Relaxed structures from a DFT study of randomly placed Ti atoms on Al sites in TiAl (P4/mmm); 2.9 per 100 lattice sites, or 6% of the Al sites

They can include metastable forms, forms that only their symmetry keeps from distorting, and reference structures, such as a clean host or a free molecule. Many lattices were held, and may come from another functional. Learned potentials proposed many of the starting structures, and made any amorphous part.

A periodic cell (96 Al and 108 Ti atoms), relaxed in PBEsol with the lattice free:
204
Lattice="0.0045 11.2371 -8.0224 -14.0546 -2.8141 -4.0101 -5.6184 8.424 12.0314" pbc="T T T"
Ti -12.646 7.026 -9.999
Ti -12.646 9.831 -9.99
Al -14.05 2.803 -8.018
Al -14.051 5.606 -8.021
Al -11.224 5.62 -8.024
Ti -14.041 8.425 -8.024
Al -11.221 8.412 -8.029
Al -8.428 8.429 -8.032
Al -5.62 8.422 -8.029
Al -8.42 11.218 -8.031
Al -5.62 11.225 -8.032
Al -0.001 11.232 -8.001
Ti -9.822 4.215 -6.055
Ti -15.46 9.83 -6.053
Ti -12.647 9.814 -6.063
Ti -12.633 1.387 -6.034
Ti -12.628 4.204 -6.036
Ti -7.032 4.229 -5.999
Ti -15.454 7.034 -6.049
Ti -12.642 7.028 -6.046
Ti -9.818 7.025 -5.993
Ti -7.032 7.028 -6.02
Ti -4.222 7.031 -5.978
Ti -9.821 9.803 -6.005
Ti -7.019 9.817 -6.004
Ti -4.228 9.837 -6.036
Ti -1.407 9.843 -5.984
Ti -12.661 12.644 -5.96
Ti -9.838 12.632 -6.016
Ti -1.408 12.641 -5.984
Al -14.057 -0.009 -4.01
Al -11.246 -0.008 -4.004
Al -14.056 2.806 -4.018
Al -11.236 2.813 -4.02
Al -8.435 2.812 -3.99
Al -5.619 2.805 -4.004
Al -14.053 5.619 -4.017
Al -11.239 5.618 -4.008
Al -8.427 5.623 -3.998
Al -5.625 5.63 -3.999
Ti -2.789 5.624 -4.006
Al -14.051 8.424 -4.021
Al -11.244 8.431 -4.008
Al -8.426 8.426 -4.002
Al -5.622 8.438 -4.004
Al -2.822 8.44 -4.007
Al -16.869 11.232 -4.006
Al -14.059 11.223 -4.004
Al -11.242 11.225 -4.008
Al -8.423 11.234 -4.012
Al -5.609 11.241 -4.014
Al -2.815 11.236 -4.012
Al -16.864 14.036 -4
Al -14.067 14.039 -3.998
Ti -4.202 4.214 -2.056
Ti -9.825 -1.418 -2.034
Ti -15.464 1.411 -2.025
Ti -12.657 1.414 -2.034
Ti -9.842 1.408 -1.981
Ti -7.021 1.395 -1.98
Ti -4.205 1.384 -2.005
Ti -15.46 4.208 -2.022
Ti -12.658 4.213 -2.02
Ti -9.847 4.215 -1.957
Ti -7.038 4.213 -1.971
Ti -1.409 4.204 -2.029
Ti -15.455 7.018 -1.999
Ti -12.649 7.019 -2.006
Ti -9.844 7.03 -2.015
Ti -7.033 7.045 -1.991
Ti -4.22 7.031 -2.038
Ti -1.414 7.02 -2.025
Ti -15.457 9.822 -1.998
Ti -12.65 9.804 -1.984
Ti -9.833 9.818 -2.008
Ti -7.025 9.842 -2.007
Ti -4.226 9.847 -1.98
Ti -15.473 12.624 -2.002
Ti -12.646 12.624 -2.036
Ti -9.819 12.634 -2.033
Ti -7.005 12.645 -2.004
Ti -4.222 12.65 -2.001
Ti -18.273 15.439 -1.995
Ti -15.472 15.441 -1.978
Al -14.063 0.005 -0.002
Al -11.241 -0.003 -0.004
Al -2.81 -0.004 -0.001
Al -14.056 2.798 -0.003
Al -11.259 2.805 0.014
Ti -8.446 2.797 -0.001
Al -5.614 2.807 -0.013
Al -2.815 2.803 -0.007
Al -16.865 5.604 -0.011
Al -14.057 5.607 -0.003
Al -11.253 5.618 0.005
Al -8.436 5.624 0.006
Al -5.612 5.623 -0.007
Al -2.813 5.619 -0.02
Al -16.865 8.412 -0.004
Al -14.058 8.418 0.004
Al -11.238 8.422 0.015
Al -8.431 8.43 0.005
Al -5.617 8.435 -0.001
Al -2.806 8.437 -0.006
Al -16.858 11.223 0.014
Al -14.049 11.228 -0.002
Al -11.231 11.233 -0.007
Al -8.424 11.24 -0.001
Al -5.619 11.244 0.006
Al -2.807 11.244 0.003
Al -16.863 14.035 0.009
Al -14.046 14.035 -0.009
Al -11.23 14.044 -0.028
Al -8.415 14.046 -0.005
Al -5.613 14.05 0.007
Al -16.865 16.842 0.006
Al -5.612 16.847 0.007
Ti -7.007 4.21 1.947
Ti -15.478 1.411 2.012
Ti -7.015 1.395 1.957
Ti -4.219 1.405 1.993
Ti -15.477 4.206 1.999
Ti -9.84 4.194 2.002
Ti -4.203 4.218 2.005
Ti -15.472 6.997 1.989
Ti -12.66 7.025 2.043
Ti -9.835 7.048 2.049
Ti -7.003 7.033 1.99
Ti -4.206 7.022 1.999
Ti -18.253 9.809 2.038
Ti -15.468 9.821 2.034
Ti -12.637 9.83 2.014
Ti -9.833 9.845 2.039
Ti -7.014 9.838 2.004
Ti -4.211 9.828 1.99
Ti -18.252 12.62 2.027
Ti -15.441 12.634 2.036
Ti -7.021 12.643 2.009
Ti -4.211 12.642 2.009
Ti -12.627 12.655 1.984
Ti -9.827 12.658 1.991
Ti -15.431 15.447 1.977
Ti -12.63 15.446 1.998
Ti -9.829 15.443 1.991
Ti -7.023 15.448 2.018
Ti -4.215 15.449 2.031
Ti -9.828 18.248 2.009
Ti -7.018 18.253 2.006
Ti -12.679 4.199 2.055
Ti -11.24 2.812 4.01
Al -8.422 2.803 3.99
Al -5.622 2.807 4.001
Al -2.812 2.813 4.006
Al -16.87 5.608 4.02
Al -14.074 5.611 4.019
Al -11.244 5.614 4.01
Al -8.415 5.614 4
Al -5.612 5.617 3.999
Al -2.809 5.621 4.002
Al -16.857 8.405 4.017
Al -14.062 8.417 4.015
Ti -11.245 8.424 4.011
Al -8.419 8.43 4.006
Al -5.616 8.422 4.002
Ti -16.874 11.22 4.012
Al -14.04 11.237 4.006
Al -11.242 11.243 4.011
Al -8.425 11.238 4.012
Al -5.612 11.23 4.011
Al -11.235 14.039 4.011
Al -8.438 14.044 4.023
Al -5.617 14.036 4.016
Al -14.036 14.05 4.003
Al -5.62 16.848 4.022
Al -8.428 16.851 4.011
Ti -12.651 4.196 5.973
Ti -9.817 4.201 5.977
Ti -7.004 4.212 6.015
Ti -4.218 4.217 6.003
Ti -18.278 6.993 6.028
Ti -12.65 7.03 5.993
Ti -9.819 7.027 5.966
Ti -7.005 7.011 6.015
Ti -4.21 7.017 6.016
Ti -15.457 9.834 5.992
Ti -12.636 9.838 5.999
Ti -9.836 9.823 5.981
Ti -7.004 9.811 6.015
Ti -4.215 9.806 6.012
Ti -7.04 15.44 6.041
Ti -15.473 7.006 6.051
Ti -7.033 12.631 6.051
Ti -9.836 12.657 6.069
Al -14.04 5.605 8.009
Al -11.23 5.61 8.008
Al -8.424 5.612 8.016
Al -14.051 8.425 8.019
Al -11.231 8.419 8.005
Al -8.422 8.417 8.017
Al -5.613 8.409 8.025
Al -8.421 11.222 8.02
Al -5.612 11.22 8.024
Ti -12.635 7.003 9.996
Ti -7.016 9.806 10.029

A periodic cell (96 Al and 108 Ti atoms), relaxed in PBEsol with the lattice free:
204
Lattice="-0.0061 8.4303 -12.0213 -14.051 -2.8003 -4.0073 -5.6274 11.2405 8.0116" pbc="T T T"
Ti -12.643 7.036 -14.021
Ti -9.849 7.038 -14.025
Ti -7.051 7.053 -14.007
Al -14.051 5.621 -12.015
Al -11.252 5.629 -12.013
Al -8.447 5.631 -12.015
Al -14.06 8.435 -12.015
Al -11.246 8.431 -11.999
Al -8.439 8.441 -12.012
Al -5.618 8.428 -12.022
Al -2.813 8.444 -12.021
Ti -12.662 4.205 -10.023
Ti -9.851 4.211 -10.022
Ti -15.453 7.006 -10.028
Ti -12.651 7.025 -9.974
Ti -9.841 7.027 -9.974
Ti -7.024 7.024 -10.034
Ti -4.204 7.024 -10.025
Ti -1.409 7.024 -10.026
Ti -12.646 9.844 -9.994
Ti -9.851 9.843 -9.984
Ti -7.017 9.84 -9.986
Ti -4.226 9.816 -9.972
Ti -1.388 9.813 -10.003
Ti -15.467 9.855 -9.995
Ti -15.463 12.664 -9.983
Ti -12.653 12.672 -10.042
Al -14.055 2.809 -8.009
Al -11.246 2.817 -8.016
Al -8.434 2.81 -8.022
Al -14.059 5.612 -8.01
Al -11.244 5.616 -8.014
Al -8.423 5.61 -8.018
Al -5.62 5.624 -8.017
Al -2.816 5.618 -8.018
Al -14.061 8.428 -8.019
Al -8.425 8.418 -8.014
Al -5.628 8.416 -8.011
Al -2.809 8.408 -8.012
Ti -11.243 8.45 -8.017
Ti -16.861 11.246 -8.02
Al -8.457 11.249 -8.015
Ti -5.653 11.224 -8.016
Al -2.817 11.226 -8.015
Al -14.053 11.257 -8.019
Al -11.253 11.256 -8.015
Al -11.26 14.049 -7.998
Al -16.873 14.078 -8.019
Al -14.064 14.074 -8.016
Al -8.467 14.053 -8.011
Al -5.621 14.061 -8.019
Ti -12.648 7.027 -6.053
Ti -4.229 9.813 -6.054
Ti -7.038 12.632 -6.064
Ti -18.284 12.658 -6.066
Ti -15.479 12.659 -6.058
Ti -7.034 15.479 -6.067
Ti -12.635 1.407 -6.021
Ti -9.835 1.41 -6.02
Ti -7.029 1.413 -6.012
Ti -15.457 4.216 -5.968
Ti -12.638 4.208 -6.011
Ti -9.83 4.202 -6.013
Ti -7.022 4.208 -6.007
Ti -4.216 4.215 -6.012
Ti -1.412 4.219 -6.026
Ti -15.465 7.026 -6.01
Ti -9.837 7.017 -6.047
Ti -7.018 7.002 -5.99
Ti -4.208 7.004 -6.004
Ti -1.414 7.01 -6.001
Ti -15.476 9.846 -6.043
Ti -12.642 9.831 -6.048
Ti -9.855 9.825 -6.047
Ti -7.023 9.835 -6.038
Ti -12.655 12.662 -5.955
Ti -4.217 12.65 -6.017
Ti -18.285 15.48 -6.004
Ti -15.481 15.488 -6.007
Ti -12.676 15.465 -5.974
Ti -9.853 15.457 -6.013
Ti -4.209 15.465 -5.966
Ti -9.856 12.65 -5.949
Al -14.043 -2.796 -4.008
Al -14.037 0.007 -4
Al -11.236 0.013 -4.004
Al -8.435 0.012 -4.006
Al -14.043 2.815 -4
Al -11.242 2.81 -4.001
Al -8.433 2.812 -4.003
Al -5.621 2.814 -4.003
Al -2.811 2.807 -4.005
Al -0.007 2.815 -4.007
Al -16.863 5.633 -4.01
Al -14.046 5.628 -4.01
Al -11.238 5.617 -4.009
Al -8.44 5.613 -4.007
Al -5.619 5.61 -3.998
Al -2.813 5.61 -3.983
Al -16.872 8.437 -4.015
Al -14.058 8.436 -4.016
Al -11.246 8.43 -4.024
Al -8.439 8.424 -4.013
Al -5.617 8.419 -4.002
Al -2.819 8.428 -4.003
Al -14.073 11.239 -4.012
Al -11.253 11.232 -4
Al -8.435 11.231 -4.006
Al -5.626 11.24 -4.025
Al -2.813 11.232 -4.019
Al -16.881 11.256 -4.031
Al -16.877 14.054 -4.015
Al -14.079 14.059 -4.009
Ti -11.259 14.056 -4.003
Al -8.428 14.054 -4.014
Al -5.641 14.054 -4.021
Al -11.253 16.866 -4.017
Al -8.441 16.866 -4.032
Al -5.631 16.875 -4.016
Ti -12.669 12.647 -2.059
Ti -9.84 12.646 -2.056
Ti -15.442 1.417 -2.034
Ti -12.631 1.401 -1.981
Ti -9.835 1.408 -1.991
Ti -7.027 1.416 -1.993
Ti -4.224 1.412 -1.995
Ti -1.398 1.41 -1.998
Ti -15.46 4.225 -2.044
Ti -12.641 4.227 -1.99
Ti -9.832 4.222 -1.985
Ti -7.032 4.214 -2.004
Ti -4.219 4.21 -1.962
Ti -15.453 7.043 -2.01
Ti -12.642 7.034 -2.004
Ti -9.844 7.031 -2.004
Ti -7.047 7.028 -2.017
Ti -4.222 7.025 -1.957
Ti -15.472 9.847 -2.019
Ti -12.66 9.826 -2.002
Ti -9.839 9.818 -2.003
Ti -7.036 9.834 -2.014
Ti -4.234 9.84 -2.001
Ti -18.271 9.857 -2.014
Ti -15.489 12.646 -1.996
Ti -7.029 12.64 -1.99
Ti -4.223 12.645 -2.05
Ti -18.281 12.651 -1.999
Ti -12.655 15.459 -2.048
Ti -9.842 15.464 -2.047
Ti -7.038 15.466 -2.001
Ti -1.404 4.211 -1.949
Al -16.86 2.828 -0.005
Al -14.047 2.819 0
Al -11.24 2.818 0
Al -8.434 2.813 0.007
Al -5.621 2.816 0.022
Al -2.805 2.806 0.014
Al -16.868 5.643 -0.007
Al -14.058 5.638 -0.007
Al -11.244 5.641 -0.006
Al -8.428 5.631 0.004
Al -5.634 5.626 0.01
Ti -2.81 5.62 0.005
Al -14.061 8.444 -0.008
Al -11.249 8.437 0.001
Al -8.442 8.434 0.015
Al -5.636 8.44 -0.001
Al -16.864 8.453 -0.01
Al -16.87 11.247 -0.005
Al -11.25 11.246 -0.01
Al -8.446 11.246 -0.006
Al -5.629 11.245 -0.004
Al -14.064 11.25 -0.012
Al -11.251 14.051 -0.027
Al -8.447 14.055 -0.01
Al -5.625 14.057 -0.01
Al -5.633 16.857 -0.007
Ti -9.854 4.234 1.977
Ti -4.215 4.221 2.012
Ti -12.663 7.036 1.999
Ti -9.854 7.032 2.04
Ti -4.204 7.035 1.952
Ti -18.264 7.056 1.99
Ti -15.458 7.052 1.991
Ti -18.268 9.849 2.001
Ti -15.468 9.848 2.002
Ti -9.846 9.849 2.033
Ti -7.036 9.842 2.038
Ti -12.672 9.852 1.988
Ti -4.215 9.858 1.996
Ti -9.855 12.668 1.993
Ti -7.031 12.664 1.98
Ti -7.046 4.21 2.053
Ti -7.046 7.048 2.052
Al -16.866 8.442 4.006
Ti -8.422 8.444 4.001
Al -5.611 8.444 4.001
Al -14.058 8.45 4.008
Al -11.256 8.452 4.009
Al -11.257 11.258 4.002
Al -8.439 11.256 3.999
Al -5.625 11.257 3.998
Ti -7.028 9.847 5.963
Ti -9.84 9.86 5.968

A periodic cell (96 Al and 108 Ti atoms), relaxed in PBEsol with the lattice free:
204
Lattice="11.2382 8.4352 -4.0113 -5.6094 11.2335 8.0217 8.4244 -2.8054 12.0356" pbc="T T T"
Ti 9.845 7.051 -2.014
Ti 9.84 9.843 -2.012
Al 0.01 0.001 0.006
Al 2.813 2.799 -0.005
Al 5.609 5.624 -0.01
Al 8.426 5.632 -0.01
Al 5.616 8.445 -0.001
Al 8.439 8.443 -0.002
Al 11.239 8.441 0.018
Al 8.429 11.248 0
Ti 9.815 4.207 1.939
Ti 1.405 1.4 2.004
Ti 4.201 1.406 2.031
Ti 1.406 4.202 1.989
Ti 4.208 4.208 1.99
Ti 7.014 4.217 1.973
Ti 4.211 7.013 2.04
Ti 7.022 7.034 1.984
Ti 9.822 7.046 2.047
Ti 4.222 9.845 2.016
Ti 7.047 9.845 1.996
Ti 9.837 9.841 2.048
Ti 12.646 9.852 2.036
Ti 7.041 12.659 2.038
Ti 9.835 12.652 1.993
Ti 7.034 15.463 2.012
Ti 1.397 7.009 2.057
Ti 12.644 7.03 2.054
Al 2.815 0.002 4.015
Al 0.006 2.807 4.012
Al 2.808 2.821 4.008
Al 5.62 2.812 3.999
Al 8.423 2.808 3.984
Al -2.807 5.619 4.012
Al -0.007 5.612 4.01
Al 2.81 5.612 4.008
Al 5.618 5.617 4.004
Al 8.424 5.617 4.008
Al 11.209 5.603 4.014
Ti 13.996 5.685 4.019
Al -0.015 8.422 4.006
Ti 2.795 8.436 4
Al 5.633 8.429 4.007
Al 8.43 8.434 4.02
Ti 11.295 8.387 4.017
Al 14.076 8.464 4.018
Al 2.818 11.246 3.993
Al 5.636 11.246 4.013
Al 8.443 11.244 4.022
Al 11.245 11.239 4.019
Al 2.83 14.048 4.03
Al 5.627 14.06 4.02
Al 8.445 14.055 4.019
Al 5.637 16.864 4.023
Ti 4.234 1.422 5.979
Ti 7.028 1.41 6.019
Ti 1.407 4.21 6.022
Ti 4.222 4.207 6.025
Ti 7.021 4.209 5.999
Ti 9.807 4.197 6.049
Ti 12.636 4.217 5.985
Ti -1.412 7.013 6.036
Ti 1.403 7.022 5.968
Ti 4.211 7.026 5.976
Ti 7.023 7.01 6.034
Ti 9.818 7.03 5.988
Ti 12.64 7.038 5.981
Ti 15.466 7.037 6.003
Ti -1.418 9.818 6.03
Ti 1.408 9.809 5.976
Ti 4.22 9.828 5.963
Ti 7.033 9.839 6.04
Ti 9.846 9.833 5.989
Ti 12.646 9.856 5.999
Ti -1.417 12.632 5.953
Ti 1.411 12.651 6.027
Ti 7.04 12.651 6.002
Ti 1.412 15.451 5.991
Ti 7.052 15.467 6.022
Ti 9.843 15.455 6.009
Ti 7.037 18.266 6.029
Ti 4.227 -1.402 6.051
Ti 4.235 12.648 6.068
Ti 9.841 12.657 6.052
Ti 4.246 15.46 6.071
Al 5.619 0.012 8.022
Al 8.434 0.001 8.02
Al 2.821 2.807 8.027
Al 5.625 2.812 8.022
Al 8.416 2.802 8.025
Al 11.222 2.807 8.021
Al 14.042 2.821 8.027
Al 0.006 5.61 8.026
Al 2.807 5.622 8.019
Al 5.618 5.617 8.019
Al 8.418 5.616 8.028
Al 11.231 5.621 8.021
Al 14.046 5.629 8.012
Al 16.858 5.635 8.026
Al -2.81 8.426 8.03
Al 0.005 8.42 8.022
Al 2.811 8.429 8.001
Al 5.612 8.426 8.017
Al 8.431 8.427 8.029
Al 11.239 8.435 8.031
Al 14.057 8.444 8.028
Al 16.87 8.442 8.027
Al -2.806 11.234 8.024
Al -0.002 11.229 8.016
Al 2.816 11.226 8.018
Al 5.628 11.233 8.02
Al 8.441 11.241 8.025
Al 11.248 11.25 8.032
Al 14.053 11.26 8.029
Al 0.001 14.044 7.995
Ti 2.813 14.045 8.012
Al 5.644 14.044 8.026
Al 8.432 14.055 8.03
Al 11.244 14.067 8.028
Al 5.636 16.867 8.027
Al 8.446 16.86 8.044
Ti 7.034 -1.393 10.043
Ti 7.026 1.405 10.016
Ti 9.817 1.405 10.049
Ti 12.618 1.412 9.983
Ti 1.414 4.227 10.037
Ti 4.218 4.223 10.013
Ti 7.021 4.208 10.046
Ti 9.824 4.203 9.998
Ti 12.634 4.226 10.023
Ti 15.447 4.251 10.045
Ti 1.409 7.026 10.036
Ti 4.207 7.025 10.018
Ti 7.008 7.019 10.019
Ti 15.461 7.035 10.028
Ti -1.403 9.828 10.017
Ti 1.407 9.82 10.03
Ti 4.222 9.813 10.042
Ti 7.02 9.839 9.998
Ti 15.47 9.854 9.996
Ti 1.409 12.642 9.972
Ti 4.229 12.634 9.991
Ti 7.044 12.63 10.045
Ti 9.837 12.652 10.006
Ti 12.655 12.668 10.027
Ti 4.235 1.428 10.067
Ti 9.837 7.024 10.061
Ti 12.64 7.032 10.056
Ti 9.837 9.839 10.072
Ti 12.649 9.841 10.071
Ti 7.045 15.438 10.073
Ti 9.847 15.459 10.078
Al 8.423 0.002 12.04
Al 5.624 2.818 12.036
Al 8.426 2.809 12.037
Al 11.228 2.817 12.029
Al 2.82 5.625 12.033
Al 5.606 5.619 12.027
Al 8.424 5.612 12.031
Al 11.231 5.621 12.049
Al 0.004 8.426 12.033
Al 2.813 8.422 12.029
Al 5.623 8.424 12.028
Al 8.42 8.426 12.034
Ti 11.243 8.431 12.038
Al 14.061 8.446 12.033
Al 0.014 11.236 12.022
Al 2.81 11.234 12.019
Al 5.624 11.227 12.031
Al 11.248 11.256 12.038
Al 14.07 11.254 12.032
Al 5.611 14.043 12.032
Al 11.252 14.047 12.04
Al 8.443 14.057 12.043
Al 14.052 14.062 12.037
Al 11.246 16.874 12.037
Al 8.433 11.245 12.054
Ti 4.219 4.223 14.05
Ti 7.01 4.209 14.023
Ti 1.418 7.028 14.029
Ti 4.211 7.024 14.044
Ti 6.989 7.01 14.025
Ti 9.832 7.012 14.032
Ti 1.419 9.841 14.023
Ti 4.207 9.824 14.015
Ti 9.837 9.851 14.022
Ti 12.668 9.859 13.991
Ti 4.206 12.64 14.018
Ti 12.666 12.666 14.046
Ti 9.845 15.469 14.002
Ti 7.024 1.404 14.058
Ti 7.012 9.825 14.096
Ti 7.024 12.631 14.079
Ti 9.843 12.651 14.103
Ti 12.66 15.461 14.059
Al 5.622 5.616 16.048
Al 2.805 8.432 16.046
Al 5.602 8.415 16.045
Al 8.416 8.416 16.039
Al 5.606 11.233 16.043
Ti 8.443 11.23 16.05
Al 11.252 14.071 16.057
Ti 4.214 7.023 18.047
Ti 4.208 9.826 18.064
